Relaxed structures: Pnma Sr2Sn(100) on C2/c Ta2O5(100)

1 cell of Sr2Sn(100) on 2 of Ta2O5(100), with [010] along [001]; the film is strained by +3.0% and −4.0% in the plane and +0.5% along its normal. The learned potential PET-MAD placed the film on the substrate, for up to three pairs of terminations. DFT then relaxed up to 6 Å on each side of the interface, with the rest of the substrate held and the rest of the film rigid, and the same atoms of each slab alone.

The strained slab of Pnma Sr2Sn(100) alone (12 Sn and 24 Sr atoms), relaxed in r2SCAN+rVV10:
36
Lattice="0 5.5109 0 -9.6756 0 0 0 0 38.4" pbc="T T F"
Sr -8.467 4.08 7.024
Sr -4.506 4.077 7.508
Sn -6.541 1.323 8.233
Sn -1.602 4.08 8.839
Sr -0.021 1.324 9.459
Sr -3.754 1.322 10.437
Sr -7.26 4.079 10.885
Sr -1.408 4.078 12.129
Sn -9.377 1.325 12.828
Sn -4.537 4.084 12.908
Sr -6.232 1.328 13.651
Sr -2.445 1.31 14.817
Sr -8.554 4.094 15.137
Sr -4.765 4.078 16.299
Sn -6.457 1.325 17.038
Sn -1.619 4.076 17.129
Sr -9.603 1.319 17.865
Sr -3.716 1.336 19.028
Sr -7.284 4.066 19.348
Sr -1.393 4.082 20.515
Sn -9.377 1.325 21.257
Sn -4.537 4.084 21.337
Sr -6.232 1.328 22.081
Sr -2.445 1.31 23.247
Sr -8.554 4.094 23.566
Sr -4.765 4.078 24.729
Sn -6.457 1.325 25.468
Sn -1.619 4.076 25.559
Sr -9.603 1.319 26.295
Sr -3.739 1.317 27.508
Sr -7.238 4.073 27.93
Sr -1.291 4.07 28.939
Sn -9.377 1.314 29.573
Sn -4.458 4.069 30.179
Sr -6.503 1.313 30.916
Sr -2.504 1.319 31.405
